Relaxed point defects in Mg2CuGaS4 (Pmn21)

Each is one defect in a periodic cell, named by the atoms that it adds and removes. Nearby atoms may have rearranged, and its site needn't be the most stable one. Unless it was free, the lattice is the bulk crystal's, which may come from another functional.

One interstitial Ga atom (Cu8Ga9Mg16S32, charge +1), loosely relaxed in r2SCAN+rVV10:
65
Lattice="7.7296 6.6846 -6.3285 7.7296 -6.6846 -6.3285 -7.7296 6.6846 -6.3285" pbc="T T T"
S 7.731 5.688 -16.683
Mg 5.803 4.513 -15.81
Mg 9.658 4.513 -15.81
Cu 3.816 7.751 -15.779
S 7.731 1.037 -13.525
S 3.864 7.664 -13.493
S 2 4.506 -13.389
S 5.793 4.508 -13.37
S 9.667 4.51 -13.37
S 1.963 11.21 -13.363
Mg 2.052 2.066 -12.736
Cu 7.73 5.591 -12.657
Cu 0.001 12.264 -12.653
Mg 5.815 2.186 -12.626
Mg 9.648 2.187 -12.627
Ga 3.904 5.561 -12.649
Mg 1.961 8.886 -12.639
Ga 0.003 3.517 -11.633
S 3.865 -1.046 -10.371
S 11.596 -1.046 -10.369
S 3.874 5.63 -10.377
S 7.73 5.693 -10.362
S 7.73 -0.966 -10.333
S 0.002 5.721 -10.3
S -1.967 2.143 -10.195
S 1.969 2.143 -10.197
S 5.813 2.182 -10.193
S 9.648 2.183 -10.193
S -1.919 8.865 -10.203
S 1.922 8.865 -10.203
Mg 5.81 -2.178 -9.516
Mg 9.65 -2.178 -9.515
Ga 0.002 1.089 -9.48
Ga 7.731 1.148 -9.504
Mg 5.817 4.517 -9.474
Mg 9.645 4.518 -9.475
Cu 3.857 7.766 -9.509
Ga 0.001 7.892 -9.457
Cu 3.915 1.064 -9.45
Mg -1.983 4.516 -9.404
Mg 1.987 4.514 -9.403
S 7.73 -5.67 -7.227
S 0.001 1.039 -7.215
S 3.868 0.981 -7.164
S 7.731 1.135 -7.224
S -3.768 7.617 -7.213
S 3.772 7.618 -7.213
S 5.732 -2.177 -7.063
S -1.932 4.474 -6.991
S 1.933 4.475 -6.991
S 5.768 4.526 -7.034
Mg 5.68 -4.616 -6.403
Cu 7.728 -0.943 -6.39
Ga 3.828 -1.123 -6.323
Mg -1.937 2.139 -6.291
Mg 1.939 2.141 -6.29
Mg 5.772 2.202 -6.311
Ga -3.845 5.531 -6.312
Ga 3.846 5.531 -6.31
Cu 0 5.593 -6.307
S 3.858 -1.055 -4.051
S -1.917 2.159 -3.852
S 1.919 2.159 -3.851
Ga 0.001 1.105 -3.177
Cu 3.876 1.08 -3.182

One interstitial Ga atom (Cu8Ga9Mg16S32, charge +2, atomic moments summing to 0.8 μB), loosely relaxed in r2SCAN+rVV10:
65
Lattice="7.7296 6.6846 -6.3285 7.7296 -6.6846 -6.3285 -7.7296 6.6846 -6.3285" pbc="T T T"
S 7.731 5.676 -16.67
Mg 5.802 4.484 -15.806
Mg 9.659 4.483 -15.806
S 7.731 1.02 -13.552
S 3.881 7.677 -13.528
S 2.016 4.489 -13.39
S 5.802 4.498 -13.368
S 9.659 4.499 -13.368
S 1.94 11.225 -13.363
Mg 2.129 2.067 -12.811
Ga 3.922 5.571 -12.665
Mg 1.948 8.88 -12.679
Mg 5.838 2.176 -12.615
Mg 9.624 2.177 -12.615
Cu 7.73 5.587 -12.638
Cu 0.001 12.319 -12.642
Ga 0.002 3.428 -11.554
S 3.835 -1.014 -10.366
S 11.625 -1.014 -10.365
S 3.877 5.636 -10.397
S 7.731 -0.964 -10.344
S -1.872 2.207 -10.261
S 1.875 2.207 -10.261
S 0.001 5.679 -10.277
S 7.731 5.742 -10.341
S 5.829 2.202 -10.177
S 9.632 2.202 -10.178
S -1.917 8.848 -10.237
S 1.92 8.848 -10.238
Mg 9.663 -2.15 -9.528
Mg 5.798 -2.15 -9.529
Cu 3.894 1.106 -9.488
Ga 7.731 1.129 -9.482
Cu 11.568 1.107 -9.489
Mg 5.824 4.545 -9.477
Mg 9.637 4.545 -9.477
Cu 3.841 7.761 -9.519
Ga 0.001 7.898 -9.48
Ga 0.001 1.038 -9.429
Mg -2.005 4.565 -9.356
Mg 2.008 4.565 -9.356
S 7.731 -5.596 -7.167
S 0.002 1.037 -7.187
S 3.85 0.993 -7.198
S 7.731 1.017 -7.194
S -3.717 7.584 -7.23
S 3.719 7.585 -7.23
S 5.714 -2.196 -7.063
S -1.935 4.454 -6.959
S 1.937 4.454 -6.959
S 5.791 4.541 -7.034
Mg 5.604 -4.617 -6.483
Cu 7.728 -1.111 -6.365
Ga 3.809 -1.112 -6.337
Mg -1.94 2.129 -6.252
Mg 1.943 2.129 -6.251
Mg 5.784 2.196 -6.35
Ga -3.852 5.513 -6.305
Ga 3.854 5.514 -6.305
Cu 0.001 5.592 -6.314
S 3.855 -1.049 -4.069
S -1.93 2.176 -3.816
S 1.933 2.176 -3.816
Cu 3.891 1.076 -3.191
Ga 0.001 1.151 -3.151

S in place of one Cu atom (Cu7Ga8Mg16S33, charge +1), loosely relaxed in r2SCAN+rVV10:
64
Lattice="7.7296 6.6846 -6.3285 7.7296 -6.6846 -6.3285 -7.7296 6.6846 -6.3285" pbc="T T T"
S 7.728 5.698 -16.687
Mg 5.804 4.506 -15.853
Mg 9.659 4.515 -15.851
S 3.893 0.988 -13.524
S 11.568 0.98 -13.515
S 3.902 7.699 -13.512
S 5.84 4.52 -13.4
S 9.599 4.52 -13.4
S 1.961 11.247 -13.375
S 2.203 4.435 -13.316
Mg 5.814 2.172 -12.679
Mg 9.649 2.175 -12.682
Cu 7.721 5.624 -12.651
Mg 1.949 8.909 -12.718
Mg 1.965 2.084 -12.605
Ga 4.038 5.645 -12.601
S 0.036 4.864 -12.337
S 3.869 -1.036 -10.387
S 11.591 -1.04 -10.375
S 7.734 5.739 -10.353
S 7.729 -0.936 -10.332
S 0.028 5.577 -10.324
S 3.901 5.672 -10.346
S -1.937 8.844 -10.263
S 1.956 8.854 -10.261
S -1.918 2.12 -10.191
S 1.925 2.118 -10.189
S 5.807 2.206 -10.242
S 9.656 2.201 -10.244
Ga 0.012 7.931 -9.583
Mg 5.809 -2.133 -9.496
Mg 9.643 -2.128 -9.487
Ga 0.002 1.101 -9.463
Cu 3.903 1.088 -9.486
Cu 11.565 1.089 -9.485
Ga 7.731 1.204 -9.495
Mg -2.036 4.409 -9.469
Mg 5.843 4.524 -9.47
Mg 9.633 4.523 -9.481
Cu 3.898 7.807 -9.471
Mg 2.065 4.396 -9.444
S 7.734 1.183 -7.265
S 0.002 7.702 -7.317
S 7.726 -5.604 -7.216
S 3.827 1.011 -7.186
S -0.002 1.076 -7.19
S -1.936 4.539 -7.054
S 5.509 -2.259 -7.027
S 1.938 4.528 -7.036
S 5.769 4.555 -7.035
Mg 5.782 2.211 -6.392
Mg 5.76 -4.583 -6.284
Ga 3.699 -1.059 -6.298
Mg -1.926 2.225 -6.303
Mg 1.928 2.212 -6.291
Ga -3.85 5.575 -6.335
Cu 0.001 5.611 -6.312
Ga 3.851 5.57 -6.325
Cu 7.73 5.627 -6.331
S 3.843 -1.017 -4.036
S -1.905 2.213 -3.864
S 1.911 2.216 -3.85
Cu 3.845 1.116 -3.155
Ga 0.001 1.157 -3.161

S in place of one Mg atom (Cu8Ga8Mg15S33, charge +2), loosely relaxed in r2SCAN+rVV10:
64
Lattice="7.7296 6.6846 -6.3285 7.7296 -6.6846 -6.3285 -7.7296 6.6846 -6.3285" pbc="T T T"
S 7.746 5.705 -16.691
Mg 5.824 4.507 -15.827
Mg 9.66 4.497 -15.818
Cu 3.872 7.772 -15.824
S 7.725 1.026 -13.538
S 11.605 0.975 -13.51
S 3.847 7.629 -13.525
S 5.797 4.483 -13.37
S 9.675 4.506 -13.377
S 1.94 11.178 -13.378
S 1.867 4.521 -13.28
Mg 9.67 2.165 -12.655
Cu 7.742 5.598 -12.664
Mg 5.784 2.143 -12.626
S 1.821 2.55 -12.621
Ga 4.022 5.605 -12.57
Mg 1.946 8.854 -12.626
S 3.844 -1.021 -10.394
S 7.734 5.672 -10.368
S 11.598 -1.059 -10.349
S 7.726 -1.006 -10.334
S 3.887 5.632 -10.337
S -0.008 5.695 -10.336
S 9.652 2.148 -10.208
S -1.916 2.173 -10.211
S 5.821 2.154 -10.185
S 1.916 8.842 -10.192
S -1.91 8.856 -10.211
S 1.962 2.221 -10.112
Mg 9.645 -2.229 -9.584
Mg 5.778 -2.183 -9.52
Ga -0.028 1.116 -9.51
Cu 3.819 1.112 -9.454
Ga 7.745 1.108 -9.5
Mg -1.931 4.505 -9.469
Mg 5.833 4.485 -9.465
Mg 9.658 4.479 -9.496
Ga -0.003 7.814 -9.482
Cu 3.865 7.778 -9.478
Mg 1.919 4.59 -9.412
S 7.73 -5.675 -7.251
S -3.831 7.643 -7.285
S -0.005 1.044 -7.239
S 3.872 0.989 -7.177
S 7.757 1.017 -7.215
S 5.766 -2.183 -7.069
S -1.968 4.529 -7.029
S 1.964 4.516 -6.993
S 5.809 4.535 -7.021
Cu 7.732 5.647 -6.359
Mg 5.781 -4.503 -6.321
Ga 3.851 -1.14 -6.346
Cu 7.663 -1.08 -6.309
Mg -1.95 2.183 -6.342
Mg 1.934 2.169 -6.345
Mg 5.818 2.174 -6.326
Ga -3.9 5.565 -6.34
Cu -0.006 5.574 -6.323
Ga 3.881 5.569 -6.301
S 3.863 -1.074 -4.072
S 1.928 2.126 -3.9
S -1.92 2.158 -3.892
Cu 3.876 1.048 -3.176
Ga -0.004 1.102 -3.234

S in place of one Mg atom (Cu8Ga8Mg15S33, charge -2), loosely relaxed in r2SCAN+rVV10:
64
Lattice="7.7296 6.6846 -6.3285 7.7296 -6.6846 -6.3285 -7.7296 6.6846 -6.3285" pbc="T T T"
S 7.728 5.658 -16.653
Mg 5.772 4.524 -15.805
Mg 9.677 4.485 -15.848
Cu 3.937 7.7 -15.817
S 3.732 0.977 -13.465
S 7.743 1.095 -13.475
S 1.057 3.113 -13.468
S 3.964 7.736 -13.489
S 11.761 1.076 -13.398
S 5.728 4.465 -13.362
S 9.66 4.493 -13.398
S 1.842 5.198 -13.381
S 2.032 11.092 -13.331
Mg 5.66 2.101 -12.673
Cu 7.691 5.534 -12.7
Mg 9.748 2.177 -12.634
Ga 3.924 5.623 -12.589
Mg 1.988 8.788 -12.599
Cu 0.047 12.086 -12.624
S 3.911 -1.113 -10.377
S 7.718 5.553 -10.408
S 11.487 -1.149 -10.323
S 7.771 -1.03 -10.31
S -1.864 2.129 -10.27
S 3.911 5.641 -10.31
S -0.025 5.713 -10.29
S 5.813 2.115 -10.224
S 9.684 2.121 -10.189
S 1.95 2.15 -10.182
S -1.926 8.84 -10.126
S 1.942 8.798 -10.15
Cu 3.837 1.043 -9.497
Ga 0.083 1.142 -9.524
Ga 7.74 1.099 -9.513
Mg -1.939 4.442 -9.497
Mg 1.936 4.45 -9.542
Mg 5.853 -2.203 -9.438
Mg 5.813 4.429 -9.433
Mg 9.638 4.451 -9.434
Cu -3.878 7.695 -9.399
Ga -0.001 7.809 -9.42
Cu 3.931 7.768 -9.369
Mg 9.545 -2.457 -9.31
S -0.028 1.001 -7.228
S 3.841 0.978 -7.181
S 7.661 1.305 -7.236
S -1.897 4.529 -7.057
S 1.969 4.6 -7.081
S 5.74 -2.05 -7.01
S 5.73 4.482 -6.986
Mg 1.905 2.224 -6.472
Mg 6.238 -4.38 -6.4
Ga -3.832 5.61 -6.352
Ga 3.799 -1.118 -6.31
Mg -1.872 2.234 -6.284
Cu 0.021 5.62 -6.29
Ga 3.874 5.626 -6.276
Cu 7.5 -0.715 -6.208
Mg 5.684 2.183 -6.224
S 1.932 2.03 -4.051
S 3.837 -1.107 -4.03
S -1.858 2.147 -3.854
Ga 0.053 0.992 -3.217
S 0.05 0.73 -1.017

S in place of one Mg atom (Cu8Ga8Mg15S33, charge -4), loosely relaxed in r2SCAN+rVV10:
64
Lattice="7.7296 6.6846 -6.3285 7.7296 -6.6846 -6.3285 -7.7296 6.6846 -6.3285" pbc="T T T"
S 7.597 5.685 -16.749
Mg 5.76 4.396 -15.89
Mg 9.597 4.688 -15.854
Cu 3.895 7.652 -15.763
S 7.594 1.11 -13.526
S 5.769 4.445 -13.5
S 1.853 4.541 -13.527
S 3.822 7.56 -13.497
S 11.597 1.091 -13.444
S 9.657 4.539 -13.405
S 1.92 11.121 -13.357
Mg 9.587 2.196 -12.673
Cu 7.642 5.402 -12.56
Cu 0.034 5.558 -12.632
Mg 2.007 8.799 -12.58
Mg 5.49 2.176 -12.521
Ga 3.757 5.272 -12.508
S 3.761 3.234 -11.116
S 3.863 -0.997 -10.462
S 7.864 -1.081 -10.393
S 11.575 -1.121 -10.45
S -2.014 2.146 -10.258
S 7.6 5.604 -10.28
S 0.029 5.679 -10.318
S 3.808 6.177 -10.323
S -1.959 8.776 -10.344
S 9.791 2.141 -10.233
S 6.199 2.01 -10.114
S 1.778 9.024 -10.149
Mg 2.115 4.444 -9.724
Mg 5.47 4.406 -9.745
Cu 3.937 1.19 -9.637
Mg 9.706 -2.421 -9.546
Mg 5.837 -2.027 -9.494
S 1.597 2.033 -9.491
Mg -1.897 4.455 -9.489
Mg 9.561 4.454 -9.469
Ga -0.065 7.802 -9.476
Ga 8.007 0.982 -9.432
Cu 3.825 8.204 -9.393
Ga -0.307 0.998 -9.298
S -3.942 7.592 -7.365
S 7.89 -5.588 -7.27
S 3.917 0.935 -7.22
S 7.808 1.026 -7.154
S 5.714 4.533 -7.207
S 1.954 4.618 -7.182
S 5.782 -2.165 -7.05
S -0.297 0.863 -7.013
S -1.953 4.444 -7.05
Mg 1.785 2.145 -6.892
Mg 5.819 2.208 -6.473
Ga -3.885 5.605 -6.457
Cu 7.662 5.663 -6.452
Mg 5.947 -4.543 -6.394
Cu -0.002 5.629 -6.379
Ga 3.845 5.586 -6.408
Ga 3.866 -1.15 -6.334
Mg -2.125 2.141 -6.214
S 1.862 2.038 -4.224
S 3.832 -1.17 -4.067
S -1.866 2.332 -3.812
Cu 3.769 1.029 -3.291
Ga 0.017 1.095 -3.169

S in place of one Mg atom (Cu8Ga8Mg15S33, charge +1, atomic moments summing to 0.8 μB), relaxed in r2SCAN+rVV10:
64
Lattice="7.7296 6.6846 -6.3285 7.7296 -6.6846 -6.3285 -7.7296 6.6846 -6.3285" pbc="T T T"
S 7.761 5.725 -16.706
Mg 5.841 4.531 -15.826
Mg 9.67 4.504 -15.84
Cu 3.892 7.771 -15.83
S 7.723 1.038 -13.525
S 11.61 0.986 -13.496
S 3.858 7.628 -13.526
S 5.791 4.472 -13.375
S 9.686 4.498 -13.398
S 1.974 11.149 -13.378
S 1.859 4.612 -13.267
Mg 5.741 2.121 -12.651
Mg 9.672 2.169 -12.654
Cu 7.743 5.575 -12.688
Ga 3.983 5.575 -12.597
Mg 1.961 8.841 -12.619
S 1.5 2.668 -12.458
S 3.868 -1.04 -10.401
S 7.735 5.647 -10.395
S 11.598 -1.066 -10.348
S 7.748 -1.009 -10.32
S 3.894 5.634 -10.347
S -0.015 5.709 -10.33
S 9.666 2.149 -10.209
S -1.894 2.172 -10.232
S 5.834 2.153 -10.206
S 1.914 8.84 -10.184
S -1.919 8.868 -10.191
S 2.01 2.241 -10.098
Mg 5.796 -2.19 -9.517
Mg 9.659 -2.241 -9.523
Ga 0.011 1.144 -9.518
Cu 3.872 1.083 -9.468
Ga 7.752 1.115 -9.509
Mg -1.93 4.498 -9.473
Mg 5.831 4.478 -9.47
Mg 9.655 4.48 -9.489
Cu -3.868 7.74 -9.483
Ga -0.011 7.818 -9.466
Cu 3.877 7.775 -9.467
Mg 1.923 4.609 -9.409
S -3.866 7.626 -7.254
S 0.005 1.03 -7.247
S 3.868 0.976 -7.179
S 7.738 1.084 -7.223
S 5.782 -2.178 -7.065
S -1.939 4.5 -7.037
S 1.963 4.527 -6.993
S 5.786 4.511 -7.028
Mg 5.841 -4.521 -6.352
Mg 1.935 2.175 -6.355
Ga -3.864 5.567 -6.359
Cu 7.755 5.557 -6.37
Ga 3.858 -1.152 -6.35
Cu 7.641 -0.996 -6.306
Mg -1.94 2.166 -6.349
Mg 5.786 2.177 -6.309
Cu -0.005 5.588 -6.306
Ga 3.883 5.572 -6.302
S 3.862 -1.076 -4.072
S 1.915 2.132 -3.916
S -1.913 2.154 -3.905
Ga -0.007 1.072 -3.236
S -0.021 0.934 -0.973

S in place of one Mg atom (Cu8Ga8Mg15S33, charge -1, atomic moments summing to 0.7 μB), loosely relaxed in r2SCAN+rVV10:
64
Lattice="7.7296 6.6846 -6.3285 7.7296 -6.6846 -6.3285 -7.7296 6.6846 -6.3285" pbc="T T T"
S 7.723 5.682 -16.636
Mg 5.788 4.506 -15.792
Mg 9.669 4.499 -15.832
Cu 3.916 7.711 -15.796
S 3.696 1.043 -13.451
S 7.723 1.081 -13.511
S 3.955 7.74 -13.478
S 11.67 1.026 -13.43
S 9.676 4.504 -13.381
S 2.033 4.981 -13.409
S 5.792 4.479 -13.344
S 1.987 11.142 -13.345
Mg 5.668 2.107 -12.664
Cu 7.736 5.567 -12.674
Mg 9.692 2.179 -12.628
Mg 1.976 8.825 -12.618
Cu 0.033 12.197 -12.613
Ga 4.031 5.658 -12.546
S 3.892 -1.092 -10.379
S 7.733 5.589 -10.378
S 11.531 -1.123 -10.34
S 7.752 -1.022 -10.326
S 3.919 5.649 -10.29
S 0.017 5.691 -10.347
S -1.883 2.137 -10.213
S 1.96 2.14 -10.2
S 5.823 2.117 -10.202
S 9.676 2.129 -10.179
S -1.913 8.832 -10.156
S 1.936 8.823 -10.173
Mg 5.825 -2.198 -9.466
Cu 3.839 1.051 -9.476
Ga 7.742 1.098 -9.499
Ga 0.094 1.16 -9.503
Mg 1.946 4.428 -9.53
Mg -1.909 4.475 -9.5
Mg 9.668 4.465 -9.45
Ga 0.011 7.793 -9.46
Mg 9.579 -2.362 -9.407
Mg 5.825 4.432 -9.447
Cu -3.855 7.713 -9.377
Cu 3.906 7.79 -9.405
S -0.014 1.027 -7.206
S 3.869 0.998 -7.165
S 7.704 1.116 -7.204
S -1.942 4.577 -7.061
S 1.962 4.568 -7.068
S 8.548 -3.681 -7.049
S 5.695 -2.114 -7.029
S 5.779 4.509 -7
Cu 7.685 -1.061 -6.37
Mg 1.926 2.21 -6.417
Mg 5.958 -4.461 -6.324
Ga 3.802 -1.09 -6.295
Mg 5.759 2.185 -6.26
Mg -1.876 2.276 -6.316
Cu 0.009 5.617 -6.31
Ga 3.866 5.582 -6.284
Ga -3.872 5.66 -6.346
S 3.862 -1.077 -4.023
S 1.936 2.066 -3.978
S -1.882 2.154 -3.876
Ga 0.025 1.033 -3.256
S 0.018 0.852 -0.993

S in place of one Mg atom (Cu8Ga8Mg15S33, charge -3, atomic moments summing to 0.8 μB), relaxed in r2SCAN+rVV10:
64
Lattice="7.7296 6.6846 -6.3285 7.7296 -6.6846 -6.3285 -7.7296 6.6846 -6.3285" pbc="T T T"
S 7.597 5.636 -16.748
Mg 5.746 4.379 -15.855
Mg 9.605 4.643 -15.851
S 3.825 7.718 -13.584
S 7.571 1.128 -13.518
S 11.593 1.051 -13.484
S 1.939 4.516 -13.455
S 5.714 4.491 -13.444
S 9.66 4.531 -13.404
S 1.921 11.156 -13.359
Mg 9.594 2.178 -12.7
Ga 3.769 5.57 -12.689
Cu 7.651 5.414 -12.558
Cu 0.068 5.533 -12.639
Mg 1.967 8.853 -12.587
Mg 5.464 2.202 -12.513
S 3.732 3.165 -10.962
S 7.88 -1.117 -10.376
S 11.573 -1.132 -10.441
S 3.859 -0.999 -10.439
S 3.839 6.119 -10.444
S -1.973 2.137 -10.277
S 9.754 2.142 -10.259
S 7.607 5.595 -10.282
S 0.021 5.675 -10.322
S -1.963 8.769 -10.326
S 1.788 8.98 -10.155
S 6.175 1.959 -10.112
Cu 3.855 1.304 -9.676
Mg 5.506 4.381 -9.72
Mg 2.085 4.465 -9.719
Mg 9.721 -2.444 -9.5
Mg 5.838 -2.052 -9.493
Cu 11.623 0.992 -9.537
Mg -1.901 4.448 -9.491
Mg 9.574 4.456 -9.472
Ga -0.073 7.788 -9.464
Cu 3.833 8.144 -9.451
Ga 8.01 0.942 -9.432
S 1.602 2.009 -9.438
Ga -0.311 0.929 -9.311
S 7.894 -5.579 -7.264
S -3.977 7.632 -7.328
S 3.924 0.924 -7.219
S 7.814 1.003 -7.157
S 5.718 4.518 -7.199
S 1.948 4.607 -7.185
S 5.796 -2.176 -7.05
S -0.303 0.865 -7.023
S -1.95 4.496 -7.049
Mg 1.793 2.135 -6.822
Mg 5.828 2.192 -6.454
Cu 7.648 5.671 -6.454
Mg 5.93 -4.56 -6.418
Ga -3.89 5.633 -6.442
Cu 0.014 5.65 -6.362
Ga 3.842 5.564 -6.403
Ga 3.876 -1.167 -6.334
Mg -2.085 2.207 -6.22
S 1.864 2.027 -4.2
S 3.838 -1.166 -4.066
S -1.867 2.305 -3.819
Cu 3.781 1.018 -3.257
Ga 0.018 1.077 -3.159

S in place of one Ga atom (Cu8Ga7Mg16S33, charge +1), loosely relaxed in r2SCAN+rVV10:
64
Lattice="7.7296 6.6846 -6.3285 7.7296 -6.6846 -6.3285 -7.7296 6.6846 -6.3285" pbc="T T T"
S 7.728 5.74 -16.727
Mg 5.785 4.518 -15.81
Mg 9.673 4.519 -15.81
S 3.88 0.972 -13.522
S 7.729 1.032 -13.54
S 11.579 0.972 -13.52
S 3.835 7.653 -13.503
S 1.947 4.493 -13.357
S 5.78 4.524 -13.37
S 9.679 4.524 -13.37
S 1.948 11.206 -13.35
Mg 1.97 2.16 -12.65
Mg 5.796 2.176 -12.662
Mg 9.662 2.175 -12.663
Cu 0 5.585 -12.651
Ga 3.851 5.545 -12.648
Cu 7.73 5.615 -12.632
Mg 1.922 8.859 -12.638
Cu -0.001 12.289 -12.645
S 3.887 -1.064 -10.378
S 11.572 -1.062 -10.379
S 3.872 5.653 -10.375
S 7.73 -0.989 -10.343
S 0 5.684 -10.346
S 7.731 5.715 -10.347
S -2.121 2.154 -10.177
S 2.124 2.155 -10.179
S 5.85 2.193 -10.215
S 9.61 2.193 -10.216
S -1.902 8.868 -10.196
S 1.902 8.869 -10.197
Mg 5.821 -2.193 -9.473
Mg 9.638 -2.194 -9.475
Cu 3.977 1.071 -9.487
Ga 7.73 1.114 -9.486
Cu 11.482 1.071 -9.486
S -0.003 1.238 -9.495
Mg -1.94 4.524 -9.483
Mg 1.942 4.522 -9.486
Mg 5.804 4.521 -9.476
Mg 9.656 4.52 -9.475
Cu -3.856 7.789 -9.498
Ga 0.001 7.798 -9.485
Cu 3.854 7.791 -9.497
S 7.731 -5.621 -7.213
S -0.001 0.997 -7.224
S 3.895 0.97 -7.175
S 7.729 1.033 -7.211
S 5.781 -2.192 -7.027
S -1.944 4.503 -7.045
S 1.943 4.503 -7.047
S 5.781 4.522 -7.023
Mg 5.761 -4.526 -6.321
Ga 3.877 -1.138 -6.32
Mg -1.984 2.179 -6.331
Mg 1.983 2.179 -6.332
Mg 5.807 2.175 -6.308
Ga -3.847 5.557 -6.329
Cu 0 5.588 -6.314
Ga 3.847 5.556 -6.329
S 3.859 -1.035 -4.047
S -1.913 2.163 -3.891
S 1.911 2.161 -3.89
Ga -0.001 1.143 -3.168

Cu in place of one S atom (Cu9Ga8Mg16S31, charge +1), loosely relaxed in r2SCAN+rVV10:
64
Lattice="7.7296 6.6846 -6.3285 7.7296 -6.6846 -6.3285 -7.7296 6.6846 -6.3285" pbc="T T T"
S 7.73 5.682 -16.694
Mg 5.82 4.466 -15.838
Mg 9.64 4.465 -15.838
S 3.881 1 -13.525
S 11.578 1.001 -13.525
S 3.88 7.687 -13.527
S 7.73 1.075 -13.435
S 5.781 4.513 -13.386
S 9.678 4.514 -13.386
S 1.98 11.213 -13.367
S 1.978 4.494 -13.295
Ga 3.912 5.594 -12.653
Cu 7.73 5.581 -12.654
Mg 1.936 2.123 -12.649
Mg 5.771 2.199 -12.609
Mg 9.689 2.2 -12.609
Mg 1.981 8.887 -12.631
S 3.863 -1.065 -10.394
S 11.596 -1.063 -10.395
S 3.839 5.653 -10.379
S 7.73 5.694 -10.354
S -1.899 2.166 -10.211
S 1.9 2.162 -10.212
S 5.803 2.183 -10.169
S 9.656 2.184 -10.168
S -1.885 8.791 -10.2
S 1.884 8.79 -10.2
S 7.73 -0.992 -10.092
Mg -1.847 4.526 -9.648
Mg 1.852 4.522 -9.649
Ga -0.001 7.615 -9.579
Ga 0 1.094 -9.495
Cu 3.855 1.07 -9.502
Cu 11.605 1.073 -9.503
Mg 5.79 4.529 -9.478
Mg 9.671 4.529 -9.478
Cu 3.869 7.795 -9.501
Mg 5.751 -2.216 -9.427
Mg 9.71 -2.216 -9.427
Ga 7.73 1.199 -9.44
Cu 0.006 5.7 -8.292
S 7.73 -5.64 -7.253
S 0 1.029 -7.224
S 3.85 1.003 -7.198
S 7.73 1.11 -7.152
S -1.878 4.562 -7.107
S 1.878 4.561 -7.108
S 5.751 -2.191 -6.966
S 5.749 4.528 -7.039
Cu 7.73 -1.13 -6.869
Mg -1.915 2.203 -6.362
Mg 1.915 2.202 -6.362
Ga 3.839 5.587 -6.351
Mg 5.794 -4.561 -6.32
Ga 3.819 -1.091 -6.325
Mg 5.749 2.203 -6.302
Ga -3.839 5.587 -6.35
Cu 7.729 5.602 -6.339
Cu -0.005 5.618 -5.942
S 3.893 -1.033 -4.051
S -1.918 2.177 -3.912
S 1.918 2.177 -3.911
Ga 0 1.13 -3.204
Cu 3.86 1.109 -3.173

Cu in place of one S atom (Cu9Ga8Mg16S31, charge +3), loosely relaxed in r2SCAN+rVV10:
64
Lattice="7.7296 6.6846 -6.3285 7.7296 -6.6846 -6.3285 -7.7296 6.6846 -6.3285" pbc="T T T"
S 7.726 5.732 -16.701
Mg 5.788 4.448 -15.88
Mg 9.649 4.413 -15.869
S 11.57 0.995 -13.566
S 7.722 1.074 -13.626
Mg 2.034 2.227 -13.646
S 3.899 7.696 -13.556
S 3.996 0.953 -13.517
S 5.805 4.53 -13.447
S 9.741 4.477 -13.401
S 1.955 4.593 -13.394
S 1.963 11.208 -13.35
Ga 3.899 5.579 -12.739
Mg 1.948 8.854 -12.708
Cu 0.024 12.241 -12.668
Mg 9.645 2.113 -12.639
Mg 5.838 2.221 -12.643
Cu 7.649 5.61 -12.641
S 3.973 5.632 -10.474
S 3.797 -1.021 -10.37
S 11.638 -0.986 -10.376
S 7.701 -0.91 -10.397
S -0.026 5.728 -10.391
S 7.762 5.733 -10.382
S -2.016 2.31 -10.327
S 1.875 8.803 -10.265
S -1.999 8.855 -10.299
S 5.848 2.225 -10.21
S 9.661 2.207 -10.219
Ga -0.106 7.859 -9.577
Mg 5.799 -2.107 -9.52
Mg 9.632 -1.989 -9.507
Cu 11.599 1.146 -9.511
Ga 7.758 1.172 -9.511
Mg 5.853 4.542 -9.477
Mg 9.658 4.525 -9.462
Cu 3.82 7.731 -9.535
Cu -3.874 7.766 -9.48
Ga -0.653 0.903 -9.395
Mg -1.897 4.587 -9.392
Cu 4.336 0.847 -9.305
Mg 2.003 5.46 -9.212
Cu 1.834 -0.003 -7.452
S -0.033 1.185 -7.263
S 7.731 -5.677 -7.207
S 7.727 1.069 -7.248
S 5.845 -2.131 -7.078
S 3.833 0.991 -7.131
S 5.791 4.563 -7.052
S -1.93 4.507 -6.979
S 1.974 4.584 -6.999
Mg 5.791 -4.478 -6.465
Mg 5.833 2.247 -6.391
Cu -0.008 5.668 -6.352
Cu 7.75 -1.041 -6.348
Ga -3.857 5.555 -6.324
Ga 3.912 5.611 -6.302
Ga 3.98 -1.2 -6.248
Mg -2.031 2.22 -6.21
Mg 1.978 2.359 -6.173
S 3.875 -1.039 -4.016
S -1.966 2.211 -3.813
S 1.875 2.248 -3.734
Ga -0.093 1.111 -3.154
